Relaxed structures: Pnma Sb2S3(100) on R-3m Bi2Te2Se(0001)

2 cells of Sb2S3(100) on 5 of Bi2Te2Se(0001), with [010] along [10-10]; the film is strained by −2.9% and −4.0% in the plane and +3.7% along its normal. The learned potential PET-MAD placed the film on the substrate, for up to three pairs of terminations. DFT then relaxed up to 6 Å on each side of the interface, with the rest of the substrate held and the rest of the film rigid, and the same atoms of each slab alone.

The interface (30 Bi, 48 S, 32 Sb, 15 Se and 30 Te atoms), relaxed in r2SCAN+rVV10:
155
Lattice="0 7.4588 0 -10.7658 -3.7294 0 0 0 67.2" pbc="T T F"
Te -10.757 -3.725 6.876
Te -8.604 0.005 6.876
Te -4.298 0.005 6.876
Te -6.451 3.734 6.876
Te -2.145 3.734 6.876
Bi -8.606 -2.481 8.631
Bi -10.759 1.248 8.631
Bi -6.453 1.248 8.631
Bi -2.147 1.248 8.631
Bi -4.3 4.977 8.631
Se -10.761 -1.24 10.482
Se -6.455 -1.24 10.482
Se -8.608 2.49 10.482
Se -4.302 2.49 10.482
Se -2.148 6.219 10.482
Bi -8.613 0 12.319
Bi -4.306 0 12.319
Bi 0 0 12.319
Bi -6.46 3.729 12.319
Bi -2.153 3.729 12.319
Te -8.613 -2.486 14.077
Te -6.46 1.243 14.077
Te -2.153 1.243 14.077
Te -4.306 4.973 14.077
Te 0 4.973 14.077
Te -6.46 -1.243 17.182
Te -8.613 2.486 17.182
Te -4.306 2.486 17.182
Te 0 2.486 17.182
Te -2.153 6.216 17.182
Bi -8.613 0 18.94
Bi -4.306 0 18.94
Bi 0 0 18.94
Bi -6.46 3.729 18.94
Bi -2.153 3.729 18.94
Se -8.613 -2.486 20.787
Se -6.46 1.243 20.787
Se -2.153 1.243 20.787
Se -4.306 4.973 20.787
Se 0 4.973 20.787
Bi -6.46 -1.243 22.633
Bi -8.613 2.486 22.633
Bi -4.306 2.486 22.633
Bi 0 2.486 22.633
Bi -2.153 6.216 22.633
Te -8.613 0 24.392
Te -4.306 0 24.392
Te 0 0 24.392
Te -6.46 3.729 24.392
Te -2.153 3.729 24.392
Te -8.613 -2.486 27.497
Te -6.46 1.243 27.497
Te -2.153 1.243 27.497
Te -4.306 4.973 27.497
Te 0 4.972 27.497
Bi -6.46 -1.243 29.255
Bi -8.613 2.486 29.255
Bi -4.306 2.486 29.255
Bi 0 2.486 29.255
Bi -2.153 6.216 29.255
Se -8.622 -0.033 31.089
Se -4.311 0.008 31.09
Se -10.752 3.727 31.114
Se -6.469 3.717 31.104
Se -2.151 3.737 31.099
Bi -6.493 1.246 32.923
Bi -2.137 1.207 32.928
Bi -4.301 4.983 32.929
Bi -8.632 -2.497 32.975
Bi -0.003 4.946 32.957
Te -4.336 2.474 34.613
Te -6.45 -1.244 34.713
Te -8.615 2.466 34.73
Te -0.016 2.466 34.711
Te -2.134 6.195 34.679
S -3.491 0.552 37.537
S -3.482 4.294 37.543
Sb -5.162 -1.307 38.304
Sb -5.149 2.423 38.262
S -0.613 6.148 38.337
S -0.632 2.418 38.362
Sb -1.829 0.546 39.536
Sb -1.828 4.292 39.539
S -6.927 0.56 39.553
S -6.931 4.28 39.556
Sb -9.048 -1.308 40.418
Sb -9.048 2.421 40.417
S -4.16 2.421 40.515
S -4.161 -1.309 40.552
S -10.401 -3.173 41.508
S -10.398 0.555 41.511
Sb -5.846 0.556 41.783
Sb -5.85 4.282 41.785
S -7.622 -1.309 42.493
S -7.629 2.419 42.494
S -2.282 0.555 43.507
S -2.282 4.284 43.507
Sb -0.555 2.44 44.201
Sb -0.555 6.169 44.201
S -5.003 -1.31 44.471
S -5.003 2.419 44.471
S -9.589 -3.166 45.436
S -9.589 0.563 45.436
Sb -3.717 0.558 45.623
Sb -3.717 4.287 45.623
Sb -7.403 -1.272 46.281
Sb -7.403 2.457 46.281
S -1.567 2.431 46.477
S -1.567 6.16 46.477
S -6.123 0.597 47.44
S -6.123 4.326 47.44
Sb -10.592 -3.173 47.717
Sb -10.592 0.556 47.717
S -8.862 -1.289 48.389
S -8.862 2.44 48.389
S -3.453 0.582 49.434
S -3.453 4.312 49.434
Sb -5.177 -1.302 50.125
Sb -5.177 2.427 50.125
S -0.721 2.441 50.391
S -0.721 6.171 50.391
S -6.919 0.568 51.371
S -6.919 4.298 51.371
Sb -2.008 0.577 51.541
Sb -2.008 4.307 51.541
Sb -9.109 -1.308 52.216
Sb -9.109 2.421 52.216
S -4.168 -1.306 52.402
S -4.168 2.423 52.402
S -10.39 -3.179 53.375
S -10.39 0.55 53.375
Sb -5.905 0.57 53.644
Sb -5.905 4.3 53.644
S -7.638 -1.307 54.315
S -7.638 2.422 54.315
S -2.27 0.55 55.346
S -2.27 4.28 55.346
Sb -0.496 2.417 56.071
Sb -0.496 6.147 56.071
S -5.053 -1.316 56.373
S -5.053 2.413 56.373
S -9.578 -3.181 57.307
S -9.578 0.548 57.307
Sb -3.665 0.55 57.443
Sb -3.665 4.28 57.443
Sb -7.207 -1.313 58.346
Sb -7.207 2.417 58.346
S -1.592 2.411 58.289
S -1.592 6.141 58.289
S -6.027 0.55 59.547
S -6.027 4.279 59.547
Sb -10.55 -3.178 59.565
Sb -10.55 0.551 59.565
S -8.921 -1.316 60.343
S -8.921 2.413 60.343

The strained slab of Pnma Sb2S3(100) alone (48 S and 32 Sb atoms), relaxed in r2SCAN+rVV10:
80
Lattice="0 7.4588 0 -10.7658 -3.7294 0 0 0 35.84" pbc="T T F"
S -3.51 0.55 6.482
S -3.51 4.28 6.483
Sb -5.147 -1.313 7.276
Sb -5.146 2.416 7.275
S -0.611 2.414 7.285
S -0.61 6.144 7.285
Sb -1.812 0.549 8.462
Sb -1.812 4.279 8.462
S -6.931 0.55 8.563
S -6.931 4.278 8.564
Sb -9.047 -1.312 9.42
Sb -9.048 2.417 9.419
S -4.157 -1.315 9.514
S -4.157 2.414 9.514
S -10.419 -3.178 10.487
S -10.419 0.551 10.487
Sb -5.848 0.549 10.781
Sb -5.849 4.279 10.783
S -7.628 -1.316 11.497
S -7.629 2.413 11.497
S -2.263 0.555 12.5
S -2.263 4.284 12.5
Sb -0.536 2.44 13.194
Sb -0.536 6.169 13.194
S -4.984 -1.31 13.463
S -4.984 2.419 13.463
S -9.57 -3.166 14.429
S -9.57 0.563 14.429
Sb -3.699 0.558 14.616
Sb -3.699 4.287 14.616
Sb -7.384 -1.272 15.274
Sb -7.384 2.457 15.274
S -1.548 2.431 15.47
S -1.548 6.16 15.47
S -6.104 0.597 16.433
S -6.104 4.326 16.433
Sb -10.573 -3.173 16.71
Sb -10.573 0.556 16.71
S -8.843 -1.29 17.382
S -8.843 2.44 17.382
S -3.434 0.582 18.427
S -3.434 4.312 18.427
Sb -5.158 -1.302 19.118
Sb -5.158 2.427 19.118
S -0.702 2.441 19.384
S -0.702 6.171 19.384
S -6.9 0.568 20.363
S -6.9 4.298 20.363
Sb -1.989 0.577 20.533
Sb -1.989 4.307 20.533
Sb -9.091 -1.308 21.209
Sb -9.091 2.421 21.209
S -4.149 -1.306 21.395
S -4.149 2.423 21.395
S -10.371 -3.179 22.368
S -10.371 0.55 22.368
Sb -5.886 0.57 22.637
Sb -5.886 4.3 22.637
S -7.619 -1.307 23.307
S -7.619 2.422 23.307
S -2.251 0.55 24.339
S -2.251 4.28 24.339
Sb -0.477 2.417 25.064
Sb -0.477 6.147 25.064
S -5.034 -1.316 25.366
S -5.034 2.413 25.366
S -9.559 -3.181 26.3
S -9.559 0.548 26.3
Sb -3.646 0.55 26.436
Sb -3.646 4.28 26.436
Sb -7.188 -1.313 27.339
Sb -7.188 2.417 27.339
S -1.573 2.411 27.281
S -1.573 6.141 27.281
S -6.008 0.55 28.54
S -6.008 4.279 28.54
Sb -10.531 -3.178 28.558
Sb -10.531 0.551 28.558
S -8.902 -1.316 29.336
S -8.902 2.413 29.336
